Relaxed structures: I4/mcm BaTe2(100) on R-3c ZnCO3(10-14)

1 cell of BaTe2(100) on 2 of ZnCO3(10-14), with [010] along [20-2-1]; the film is strained by +4.0% and +1.2% in the plane and −2.0% along its normal. The learned potential PET-MAD placed the film on the substrate, for up to three pairs of terminations. DFT then relaxed up to 6 Å on each side of the interface, with the rest of the substrate held and the rest of the film rigid, and the same atoms of each slab alone.

The interface (14 Ba, 28 C, 84 O, 28 Te and 28 Zn atoms), relaxed in r2SCAN+rVV10:
182
Lattice="0 7.2952 0 -9.2945 0 0 0 0 56" pbc="T T F"
O -6.243 1.398 6.617
O -1.596 1.398 6.617
O -7.703 5.046 6.618
O -3.056 5.046 6.618
O -8.207 2.249 7.237
O -3.56 2.249 7.237
O -5.739 5.897 7.235
O -1.092 5.897 7.235
C -6.908 2.235 7.284
C -2.261 2.235 7.284
C -7.038 5.883 7.283
C -2.391 5.883 7.283
Zn -4.696 0.435 7.451
Zn -0.049 0.435 7.451
Zn -9.251 4.083 7.451
Zn -4.604 4.083 7.451
O -6.307 3.118 8.048
O -1.66 3.118 8.048
O -7.638 6.766 8.048
O -2.991 6.766 8.048
O -5.31 0.772 9.377
O -0.663 0.772 9.377
O -8.633 4.419 9.376
O -3.986 4.419 9.376
O -8.02 1.609 10.066
C -4.655 1.608 10.1
O -3.373 1.609 10.066
C -0.008 1.608 10.1
Zn -6.951 3.419 10.057
Zn -2.304 3.419 10.057
C -9.287 5.255 10.099
O -5.923 5.256 10.065
C -4.64 5.255 10.099
O -1.276 5.256 10.065
Zn -6.993 7.067 10.058
Zn -2.346 7.067 10.058
O -5.29 2.437 10.843
O -0.642 2.437 10.843
O -8.654 6.084 10.843
O -4.006 6.084 10.843
O -6.326 0.103 12.058
O -1.679 0.103 12.058
O -7.616 3.751 12.058
O -2.968 3.751 12.058
O -8.26 0.925 12.814
C -6.971 0.925 12.814
O -3.613 0.925 12.814
C -2.324 0.925 12.814
Zn -4.647 2.749 12.814
Zn 0 2.749 12.814
C -6.971 4.572 12.814
O -5.681 4.572 12.814
C -2.324 4.572 12.814
O -1.034 4.572 12.814
Zn -4.647 6.396 12.814
Zn 0 6.396 12.814
O -6.326 1.746 13.571
O -1.679 1.746 13.571
O -7.616 5.394 13.571
O -2.968 5.394 13.571
O -8.65 3.064 14.784
O -4.003 3.064 14.784
O -5.292 6.711 14.784
O -0.645 6.711 14.784
O -8.005 0.238 15.541
C -4.647 0.238 15.541
O -3.358 0.238 15.541
C 0 0.238 15.541
Zn -6.971 2.062 15.541
Zn -2.324 2.062 15.541
O -5.937 3.885 15.541
C -4.647 3.885 15.541
O -1.29 3.885 15.541
C 0 3.885 15.541
Zn -6.971 5.709 15.541
Zn -2.324 5.709 15.541
O -5.292 1.059 16.297
O -0.645 1.059 16.297
O -8.65 4.707 16.297
O -4.003 4.707 16.297
O -7.616 2.377 17.511
O -2.968 2.377 17.511
O -6.326 6.024 17.511
O -1.679 6.024 17.511
Zn -4.647 1.374 18.267
Zn 0 1.374 18.267
C -6.971 3.198 18.267
O -5.681 3.198 18.267
C -2.324 3.198 18.267
O -1.034 3.198 18.267
Zn -4.647 5.022 18.267
Zn 0 5.022 18.267
O -8.26 6.846 18.267
C -6.971 6.846 18.267
O -3.613 6.846 18.267
C -2.324 6.846 18.267
O -6.326 0.372 19.024
O -1.679 0.372 19.024
O -7.616 4.02 19.024
O -2.968 4.02 19.024
O -8.66 1.686 20.229
O -5.29 5.31 20.222
O -0.652 5.324 20.23
O -4.012 1.715 20.263
Zn -6.993 0.701 20.984
Zn -2.345 0.701 20.982
O -5.939 2.522 21.034
C -4.649 2.531 21.033
O -1.287 2.539 20.953
C -0.004 2.53 20.957
Zn -6.946 4.342 21.033
Zn -2.34 4.329 21.046
O -8.022 6.137 21.017
C -4.652 6.136 20.963
O -3.37 6.133 21.009
C -0.012 6.141 20.978
O -8.648 3.36 21.69
O -5.31 6.98 21.675
O -0.667 6.975 21.708
O -4.017 3.345 21.794
O -7.606 0.931 22.981
O -2.948 0.92 22.967
O -6.296 4.737 23.028
O -1.613 4.711 23.048
Zn -4.67 -0.001 23.551
Zn -0.023 0.038 23.597
O -1.022 1.848 23.581
Zn -9.245 3.634 23.637
C -6.986 1.833 23.701
C -2.32 1.841 23.657
O -5.69 1.758 23.771
C -6.892 5.535 23.843
C -2.212 5.546 23.838
Zn -4.671 3.593 23.942
O -3.498 5.576 23.896
O -8.187 5.509 23.98
O -7.603 2.741 24.3
O -2.926 2.67 24.362
O -6.211 6.366 24.548
O -1.519 6.337 24.582
Te -5.129 4 26.535
Te -0.404 1.714 26.72
Ba -2.639 6.437 27.194
Ba -7.316 6.533 27.19
Te -4.96 1.695 28.06
Te -0.29 4.047 28.213
Te -0.365 0.069 29.683
Te -5.001 5.591 29.739
Ba -2.655 2.839 30.736
Ba -7.325 2.832 30.766
Te -4.975 0.176 31.801
Te -0.376 5.474 31.796
Te -0.379 1.831 33.364
Te -4.981 3.828 33.369
Ba -7.328 6.476 34.331
Ba -2.678 6.475 34.364
Te -5.023 1.826 35.326
Te -0.328 3.823 35.331
Te -0.334 0.18 36.9
Te -5.026 5.479 36.895
Ba -7.325 2.828 37.895
Ba -2.681 2.828 37.862
Te -4.975 0.176 38.862
Te -0.376 5.474 38.857
Te -0.379 1.831 40.425
Te -4.981 3.828 40.43
Ba -7.328 6.476 41.393
Ba -2.678 6.475 41.426
Te -5.023 1.826 42.388
Te -0.328 3.823 42.393
Te -0.334 0.18 43.961
Te -5.026 5.479 43.956
Ba -7.325 2.828 44.987
Ba -2.684 2.827 44.967
Te -0.349 5.513 45.946
Te -5.003 0.137 45.952
Te -0.36 1.873 47.633
Te -5 3.793 47.631
Ba -7.331 6.475 48.366
Ba -2.675 6.475 48.363
Te -4.998 1.673 49.441
Te -0.354 3.983 49.454

The strained slab of I4/mcm BaTe2(100) alone (14 Ba and 28 Te atoms), relaxed in r2SCAN+rVV10:
42
Lattice="0 7.2952 0 -9.2945 0 0 0 0 38.4" pbc="T T F"
Te -0.444 1.666 7.634
Te -5.096 3.978 7.627
Ba -7.42 6.466 8.711
Ba -2.774 6.468 8.707
Te -5.101 1.861 9.442
Te -0.446 3.781 9.446
Te -0.45 0.135 11.128
Te -5.089 5.508 11.126
Ba -7.422 2.818 12.108
Ba -2.776 2.823 12.089
Te -5.07 0.168 13.12
Te -0.47 5.466 13.115
Te -0.473 1.823 14.683
Te -5.076 3.82 14.688
Ba -7.423 6.468 15.65
Ba -2.772 6.467 15.684
Te -5.118 1.818 16.645
Te -0.422 3.815 16.65
Te -0.428 0.173 18.219
Te -5.12 5.471 18.213
Ba -7.42 2.82 19.214
Ba -2.776 2.82 19.181
Te -5.07 0.168 20.181
Te -0.47 5.466 20.176
Te -0.473 1.823 21.744
Te -5.076 3.82 21.749
Ba -7.423 6.468 22.712
Ba -2.772 6.467 22.745
Te -5.118 1.818 23.707
Te -0.422 3.815 23.712
Te -0.428 0.173 25.28
Te -5.12 5.471 25.275
Ba -7.42 2.82 26.306
Ba -2.779 2.819 26.286
Te -5.098 0.13 27.271
Te -0.444 5.505 27.265
Te -0.455 1.865 28.952
Te -5.094 3.785 28.95
Ba -7.426 6.468 29.685
Ba -2.77 6.467 29.682
Te -5.093 1.665 30.76
Te -0.449 3.975 30.773
